Relaxed structures from a DFT study of the aqueous cleavage of the Si-N bond of Si(NH2)2(OH)-N(SiH3)2 (a cluster model of silicon nitride) by water (helped by H3PO4); 3 further explicit waters

They can include metastable forms and fragments. Learned potentials proposed many of the starting structures.

The reactants' complex (22 H, 3 N, 9 O, 1 P and 3 Si atoms, singlet), relaxed in B3LYP-D4 in a continuum of water:
38
pbc="F F F"
N 1.381 -0.048 -0.252
Si 0.292 -1.314 -0.638
N -1.036 -1.032 0.598
O -0.38 -1.18 -2.094
N 0.838 -2.923 -0.485
Si 1.896 -3.417 0.823
Si 0.393 -4.118 -1.696
O 1.087 0.799 2.685
O -1.114 1.612 1.32
P -0.933 2.787 0.38
O 0.09 2.34 -0.779
O -2.163 3.353 -0.261
O -0.205 3.987 1.13
O -3.653 1.634 -1.724
O -1.256 1.11 -2.956
O 2.092 3.284 2.244
H 1.596 0.09 0.741
H 2.251 -0.023 -0.789
H -0.854 -1.487 1.502
H -1.168 -0.003 0.814
H -0.744 -0.301 -2.447
H 1.94 -2.31 1.808
H 1.366 -4.639 1.471
H 3.266 -3.696 0.328
H 0.963 -3.793 -3.024
H 0.964 -5.406 -1.231
H -1.079 -4.24 -1.809
H 0.888 0.49 3.581
H -3.179 2.299 -1.158
H 0.221 1.082 2.295
H 0.609 1.501 -0.572
H -1.939 -1.399 0.272
H -4.301 2.145 -2.232
H -2.185 1.235 -2.638
H -0.742 1.695 -2.362
H 0.671 3.748 1.566
H 1.846 2.367 2.529
H 2.281 3.768 3.063

The products' complex (22 H, 3 N, 9 O, 1 P and 3 Si atoms, singlet), relaxed in B3LYP-D4 in a continuum of water:
38
pbc="F F F"
N 2.185 -2.366 1.774
Si 1.713 -1.184 0.289
N 1.249 -0.033 -1.199
O 1.002 -2.515 -0.408
N -2.273 -1.56 0.182
Si -2.69 -2.664 -1.069
Si -2.141 -1.826 1.878
O 0.911 -0.257 1.392
O -0.275 2.145 0.73
P -1.467 2.178 -0.348
O -1.453 0.909 -1.149
O -1.444 3.485 -1.087
O -2.767 2.074 0.596
O 0.865 4.047 -2.386
O 1.925 3.358 0.015
O 3.309 -0.859 -0.056
H 2.743 -3.178 1.49
H 1.334 -2.737 2.211
H 0.234 0.184 -1.268
H 1.721 0.874 -1.123
H 0.489 -2.409 -1.22
H -3.117 -3.94 -0.442
H -3.794 -2.151 -1.924
H -1.543 -2.947 -1.978
H -3.33 -2.582 2.356
H -0.952 -2.626 2.283
H -2.081 -0.519 2.573
H 1.701 3.643 -0.909
H 0.441 0.562 1.124
H -1.93 -0.651 -0.164
H 0.892 4.991 -2.601
H -2.922 2.864 1.141
H 2.672 2.746 -0.07
H -0.03 3.892 -1.983
H 0.573 2.629 0.455
H 2.705 -1.886 2.515
H 1.543 -0.427 -2.099
H 4.003 -1.266 0.481

An intermediate (22 H, 3 N, 9 O, 1 P and 3 Si atoms, singlet), relaxed in B3LYP-D4 in a continuum of water:
38
pbc="F F F"
N -2.249 -0.777 -0.042
Si -0.56 -0.366 0.867
N 1.216 -0.236 1.658
O -0.727 -1.718 1.812
N -1.113 1.16 1.494
Si -0.796 2.609 0.58
Si -1.937 1.177 3.029
O 2.398 -2.87 0.932
O 0.583 -0.476 -3.073
P 1.052 -0.907 -1.715
O 0.111 -0.188 -0.644
O 2.505 -0.343 -1.396
O 1.083 -2.385 -1.418
O -1.462 -3.379 -1.166
O 0.44 2.206 -3.382
O 2.661 2.261 -1.791
H -2.47 -0.066 -0.745
H -2.176 -1.683 -0.541
H 1.175 -0.13 2.676
H 1.754 0.557 1.299
H -1.526 -2.26 1.743
H 0.664 2.825 0.412
H -1.372 3.762 1.308
H -1.402 2.535 -0.774
H -1.03 0.767 4.132
H -3.079 0.227 3.012
H -2.437 2.544 3.295
H 3.348 -2.871 0.747
H 0.414 1.216 -3.306
H -3.061 -0.834 0.581
H 1.769 -1.092 1.473
H 1.85 2.376 -2.351
H -1.781 -3.643 -2.042
H -0.523 -3.102 -1.31
H 1.967 -2.781 0.046
H -0.347 2.513 -2.906
H 2.458 2.718 -0.96
H 2.599 0.652 -1.534

An intermediate (22 H, 3 N, 9 O, 1 P and 3 Si atoms, singlet), relaxed in B3LYP-D4 in a continuum of water:
38
pbc="F F F"
N -0.657 1.043 1.813
Si -0.456 0.648 -0.105
N -0.101 0.105 -1.959
O 1.028 1.347 0.029
N -1.776 1.705 -0.56
Si -1.41 3.361 -0.942
Si -3.385 1.051 -0.602
O -1.25 -2.059 2.556
O 3.115 -3.778 -0.655
P 2.268 -2.425 -0.471
O 2.305 -1.603 -1.736
O 2.767 -1.779 0.786
O 0.788 -3.006 -0.27
O 3.076 0.969 -1.685
O -0.878 -0.941 0.157
O 1.251 -1.031 2.88
H -1.585 0.828 2.189
H -0.485 2.033 2.003
H 0.119 0.899 -2.568
H -0.911 -0.365 -2.373
H 1.722 1.267 -0.674
H -0.856 4.081 0.235
H -0.403 3.443 -2.031
H -2.651 4.042 -1.379
H -4.344 2.14 -0.899
H -3.738 0.437 0.704
H -3.518 -0.004 -1.641
H -1.852 -1.639 3.189
H -0.342 -1.781 2.837
H 2.97 -4.225 -1.506
H 2.906 -0.007 -1.759
H 0.696 -0.552 -2.024
H 2.974 1.314 -2.585
H 0.027 0.504 2.367
H 0.113 -2.281 -0.171
H -1.138 -1.264 1.062
H 1.816 -1.326 2.115
H 1.795 -1.149 3.671

An intermediate (22 H, 3 N, 9 O, 1 P and 3 Si atoms, singlet), relaxed in B3LYP-D4 in a continuum of water:
38
pbc="F F F"
N -0.541 -1.293 2.75
Si -0.597 -0.332 0.991
N -1.49 0.926 1.772
O 1.056 -0.515 1.018
N -1.456 -1.672 0.245
Si -0.528 -2.874 -0.592
Si -3.188 -1.634 0.254
O 2.881 -0.736 -2.421
O 0.018 1.7 -2.754
P 0.366 1.656 -1.23
O 1.81 1.317 -0.949
O -0.005 3.118 -0.785
O -0.58 0.654 -0.543
O 2.864 2.374 1.387
O 0.708 -0.432 -4.024
O 0.271 3.245 1.795
H -0.031 -2.176 2.662
H -1.469 -1.528 3.115
H -1.951 0.775 2.666
H 0.077 -1.148 -3.846
H 1.537 -0.016 0.327
H 0.38 -3.6 0.335
H -1.452 -3.855 -1.21
H 0.315 -2.28 -1.66
H -3.712 -1.582 1.645
H -3.708 -2.856 -0.404
H -3.726 -0.446 -0.46
H 2.809 -1.54 -1.883
H -0.062 -0.755 3.479
H 0.256 0.851 -3.277
H -2.042 1.552 1.189
H 0.078 3.258 0.224
H 2.595 2.028 0.504
H 3.475 3.103 1.199
H 2.563 -0.009 -1.833
H 1.519 -0.669 -3.5
H -0.257 2.436 1.997
H 1.216 2.956 1.818

An intermediate (22 H, 3 N, 9 O, 1 P and 3 Si atoms, singlet), relaxed in B3LYP-D4 in a continuum of water:
38
pbc="F F F"
N 1.198 1.865 -1.038
Si 0.086 0.36 -1.537
N -0.817 -1.276 -2.1
O -0.221 0.995 -3.102
N -1.397 1.038 -0.78
Si -1.822 0.588 0.835
Si -2.359 2.127 -1.718
O -0.892 -2.82 3.002
O 2.059 -0.982 1.857
P 1.513 -1.526 0.557
O 0.553 -0.449 -0.063
O 0.615 -2.811 0.828
O 2.532 -1.93 -0.489
O 2.054 1.768 1.796
O 1.742 -0.376 -2.297
O 0.463 -0.699 4.02
H 0.725 2.756 -1.213
H 2.083 1.896 -1.552
H -0.197 -1.977 -2.519
H -1.279 -1.735 -1.31
H 0.416 1.621 -3.468
H -1.999 -0.876 1.002
H -3.134 1.209 1.164
H -0.868 1.06 1.872
H -3.027 1.498 -2.889
H -3.447 2.657 -0.852
H -1.599 3.311 -2.201
H 1.71 -0.679 -3.218
H -0.487 -2.058 3.492
H 1.445 1.849 -0.032
H -1.541 -1.074 -2.795
H 2.082 0.781 1.854
H -0.7 -3.602 3.542
H 1.255 2.013 2.287
H -0.038 0.12 3.882
H 2.187 -1.088 -1.705
H 1.069 -0.756 3.235
H 0.037 -2.796 1.653

An intermediate (22 H, 3 N, 9 O, 1 P and 3 Si atoms, singlet), relaxed in B3LYP-D4 in a continuum of water:
38
pbc="F F F"
N 1.207 1.864 -1.087
Si 0.115 0.334 -1.611
N -0.9 -1.295 -2.065
O -0.311 1.031 -3.135
N -1.364 1.05 -0.816
Si -1.834 0.559 0.77
Si -2.254 2.242 -1.695
O -0.752 -2.941 2.947
O 2.095 -0.907 1.882
P 1.51 -1.443 0.61
O 0.53 -0.442 -0.036
O 0.761 -2.809 0.838
O 2.594 -1.78 -0.472
O 1.955 1.872 1.832
O 1.6 -0.407 -2.286
O 0.399 -0.73 4.028
H 0.745 2.749 -1.31
H 2.11 1.872 -1.569
H -0.333 -2.016 -2.521
H -1.317 -1.732 -1.238
H 0.423 1.358 -3.672
H -2.008 -0.911 0.9
H -3.166 1.152 1.074
H -0.933 1.011 1.864
H -2.998 1.733 -2.877
H -3.289 2.811 -0.785
H -1.427 3.401 -2.127
H 1.544 -0.673 -3.214
H -0.421 -2.155 3.457
H 1.412 1.88 -0.074
H -1.669 -1.074 -2.703
H 2.036 0.892 1.896
H -0.539 -3.712 3.495
H 1.105 2.068 2.254
H -0.161 0.045 3.862
H 2.319 -1.296 -1.354
H 1.047 -0.731 3.281
H 0.168 -2.871 1.663

An intermediate (22 H, 3 N, 9 O, 1 P and 3 Si atoms, singlet), relaxed in B3LYP-D4 in a continuum of water:
38
pbc="F F F"
N 0.079 1.014 2.475
Si -0.294 -0.356 1.115
N -1.393 0.746 0.336
O 1.295 -0.363 0.629
N -0.607 -1.744 -0.264
Si 0.777 -2.91 -0.393
Si -2.19 -2.602 -0.118
O -0.793 -1.465 2.244
O 0.026 2.085 -1.539
P 0.673 1.021 -2.559
O 1.04 1.722 -3.821
O -0.25 -0.178 -2.624
O 2.043 0.572 -1.843
O -2.94 -0.015 -2.307
O 3.17 1.262 1.625
O 1.397 3.128 0.715
H -0.749 1.278 3.021
H 0.788 0.718 3.155
H -1.82 1.472 0.91
H -0.538 1.628 -0.824
H 1.997 0.172 1.093
H 1.271 -3.245 0.953
H 0.208 -4.131 -1.017
H 1.813 -2.354 -1.276
H -3.207 -1.685 0.426
H -1.978 -3.763 0.77
H -2.565 -3.063 -1.471
H 3.97 1.168 1.087
H -0.876 -1.209 3.173
H -0.577 -1.214 -1.169
H 1.034 2.886 -0.164
H 1.868 0.151 -0.965
H -1.973 -0.005 -2.514
H -3.254 0.868 -2.547
H 2.702 2.054 1.265
H 0.438 1.879 2.039
H -2.099 0.392 -0.312
H 1.516 4.089 0.697

An intermediate (22 H, 3 N, 9 O, 1 P and 3 Si atoms, singlet), relaxed in B3LYP-D4 in a continuum of water:
38
pbc="F F F"
N 0.073 1.013 2.444
Si -0.254 -0.381 1.112
N -1.373 0.805 0.267
O 1.321 -0.368 0.651
N -0.571 -1.714 -0.261
Si 0.801 -2.903 -0.383
Si -2.165 -2.572 -0.158
O -0.93 -1.4 2.21
O 0.149 2.097 -1.49
P 0.674 1.066 -2.513
O 0.984 1.647 -3.866
O -0.247 -0.164 -2.532
O 2.111 0.545 -1.932
O -2.871 0.041 -2.126
O 3.182 1.265 1.567
O 1.359 3.049 0.681
H -0.762 1.296 2.97
H 0.762 0.716 3.144
H -1.865 1.446 0.899
H -0.782 1.414 -0.406
H 2.031 0.192 1.083
H 1.266 -3.247 0.972
H 0.211 -4.106 -1.02
H 1.856 -2.355 -1.248
H -3.185 -1.643 0.358
H -1.98 -3.731 0.736
H -2.497 -3.027 -1.523
H 3.969 1.175 1.008
H -1.036 -1.148 3.139
H -0.506 -1.172 -1.175
H 0.977 2.759 -0.196
H 1.991 0.141 -1.047
H -1.925 0.041 -2.436
H -3.241 0.881 -2.435
H 2.694 2.051 1.215
H 0.459 1.869 2.004
H -2.095 0.408 -0.362
H 1.414 4.015 0.65

An intermediate (22 H, 3 N, 9 O, 1 P and 3 Si atoms, singlet), relaxed in B3LYP-D4 in a continuum of water:
38
pbc="F F F"
N 2.161 0.3 -1.249
Si 0.229 0.233 -0.893
N -1.635 -0.042 -0.463
O -0.074 -0.581 -2.376
N -0.041 1.894 -1.54
Si -0.361 2.085 -3.227
Si 0.062 3.226 -0.445
O 0.496 0.757 0.731
O 0.67 -1.99 2.378
P -0.473 -1.514 3.265
O -0.882 -0.043 2.792
O -0.252 -1.53 4.741
O -1.768 -2.411 2.979
O 2.726 -0.21 2.027
O -2.34 -2.8 0.379
O 0.618 -1.594 -0.172
H 2.662 -0.541 -0.946
H 2.604 1.094 -0.776
H -1.859 -0.999 -0.148
H -1.961 0.598 0.266
H 0.649 -1.068 -2.79
H -0.486 3.538 -3.526
H 0.728 1.571 -4.099
H -1.634 1.455 -3.669
H -0.199 4.48 -1.204
H -0.948 3.185 0.646
H 1.404 3.39 0.177
H -1.97 -2.556 2.014
H 1.376 0.575 1.132
H -0.382 0.284 1.975
H 2.952 0.249 2.849
H 0.593 -1.77 0.83
H 2.077 -0.908 2.291
H -3.261 -3.07 0.234
H -1.805 -3.506 -0.018
H 2.358 0.419 -2.247
H -2.215 0.134 -1.287
H 0.185 -2.333 -0.627

An intermediate (22 H, 3 N, 9 O, 1 P and 3 Si atoms, singlet), relaxed in B3LYP-D4 in a continuum of water:
38
pbc="F F F"
N 1.984 0.518 -2.322
Si 1.096 1.038 -0.581
N 1.098 -0.896 -0.207
O 1.146 2.702 -1.059
N 0.249 1.42 1.069
Si -0.776 2.842 1.073
Si 1.274 1.265 2.484
O 2.683 1.049 0.13
O -3.872 -0.098 1.089
P -2.679 -0.922 0.775
O -1.395 -0.556 1.606
O -2.26 -0.872 -0.744
O -2.955 -2.434 1.102
O -0.965 -4.04 0.616
O -0.606 -2.873 -1.824
O -0.459 0.711 -1.402
H 2.579 -0.313 -2.263
H 2.596 1.278 -2.633
H 0.502 -1.159 0.583
H 0.76 -1.466 -0.992
H 0.828 2.92 -1.946
H -1.613 2.92 -0.144
H -1.7 2.739 2.236
H -0.025 4.112 1.243
H 1.84 -0.099 2.592
H 0.396 1.465 3.673
H 2.347 2.282 2.598
H -1.323 -2.239 -1.613
H 3.093 1.923 0.087
H -0.811 0.284 1.353
H -1.506 -0.178 -1.006
H -0.718 -3.732 -0.291
H -2.173 -3.065 0.945
H -0.198 -3.838 1.174
H -0.884 -3.328 -2.633
H 1.311 0.35 -3.075
H 2.041 -1.22 0.02
H -0.906 1.51 -1.712

An intermediate (22 H, 3 N, 9 O, 1 P and 3 Si atoms, singlet), relaxed in B3LYP-D4 in a continuum of water:
38
pbc="F F F"
N 1.663 -0.507 -2.227
Si 1.092 0.25 -0.493
N 1.158 -1.551 0.257
O 1.054 1.85 -1.118
N 0.524 0.887 1.333
Si -0.46 2.394 1.273
Si 1.896 0.989 2.497
O 2.748 0.39 -0.017
O -3.365 -1.469 2.926
P -2.332 -1.515 1.851
O -0.875 -1.394 2.253
O -2.642 -0.347 0.79
O -2.542 -2.876 1.025
O -1.298 1.78 -2.766
O -1.331 -2.706 -1.36
O -0.581 -0.125 -0.886
H 2.085 0.232 -2.796
H 0.892 -0.899 -2.777
H 0.427 -1.691 0.981
H 1.001 -2.282 -0.443
H 0.332 2.044 -1.741
H -1.397 2.402 0.141
H -1.23 2.428 2.54
H 0.464 3.545 1.247
H 2.522 -0.336 2.656
H 1.272 1.365 3.794
H 2.833 2.061 2.123
H -1.084 -1.747 -1.315
H 3.151 1.216 -0.316
H -0.099 0.142 1.729
H -1.894 -0.232 0.134
H -2.082 -2.88 0.136
H -1.326 1.569 -3.713
H -2.088 2.317 -2.598
H -1.97 -2.775 -2.085
H 2.373 -1.24 -2.143
H 2.063 -1.753 0.688
H -0.953 0.463 -1.578
